Monoclinic Cd3In3Bi3SeS2 from first principles

This crystal was built from CdGaSbSe (R3m; itself a constructed crystal) by replacing 66.7% of the Se by S in an ordered pattern, then replacing Sb by Bi, then replacing Ga by In.

Structure relaxed by r2SCAN in our DFT code. Relaxed separately: PBEsol (our DFT code), the machine-learned potential PET-OMat-S and BEEF-vdW (VASP).

Computing times, on virtual CPUs of a shared AMD EPYC server
Method | k-points | One run
r2SCAN (our DFT code) | 5×5×5 | 5 min on 2 CPUs
PBEsol (our DFT code) | 5×5×5 | 3.6 min on 1 CPU
BEEF-vdW (VASP) | 5×5×5 | not given
r2SCAN+D4+SOC (our DFT code) | 5×5×5 | 7.9 min on 6 CPUs
HSE06 (our DFT code) | 5×5×5 | 2.4 min on 12 CPUs
PET-OMat-S | n/a | under 1 s on 1 CPU
One run is the wall time to compute the 12-atom cell from scratch, at fixed geometry with those k-points, plus any analysis of its bands, orbitals and charges, which differs between methods.

The formation energy's elemental references include the S8 molecule. BEEF-vdW is a GGA with nonlocal correlation for dispersion forces, fitted with surface chemistry in mind. The density of states is a broadened average over interpolated bands, and can be 20% or more from the value at the Fermi level itself.

Monoclinic, Cm (No. 8), with a = 7.855 Å, b = 13.608 Å, c = 7.749 Å, β = 109.7°
In 4b (0.157, 0.3332, 0.471), 2a (0.161, 0, 0.480)
S 4b (0.040, 0.3338, 0.121)
Se 2a (0.039, 0, 0.117)
Cd 4b (0.178, 0.1726, 0.019), 2a (0.663, 0, 0.019)
Bi 4b (0.040, 0.1677, 0.623), 2a (0.543, 0, 0.624)

Formation energy (eV/atom): r2SCAN gives −0.357, PBEsol gives −0.198, PET-OMat-S gives −0.235, BEEF-vdW gives −0.249
Volume per atom (Å³): r2SCAN gives 32.49, PBEsol gives 31.75, PET-OMat-S gives 33.97, BEEF-vdW gives 34.79
Bulk modulus (GPa): PBEsol gives 41, PET-OMat-S gives 34
Density of states within 0.4 eV of E_F (states/eV per atom): r2SCAN gives 0.08, PBEsol gives 0.11, BEEF-vdW gives 0.12
Shear modulus (GPa): PBEsol gives 13, PET-OMat-S gives 14
Debye temperature from elasticity (K): PBEsol gives 151, PET-OMat-S gives 161

It has no band gap in r2SCAN. It has none in HSE06 either.

At 0 K, r2SCAN finds no imaginary vibration at the zone centre.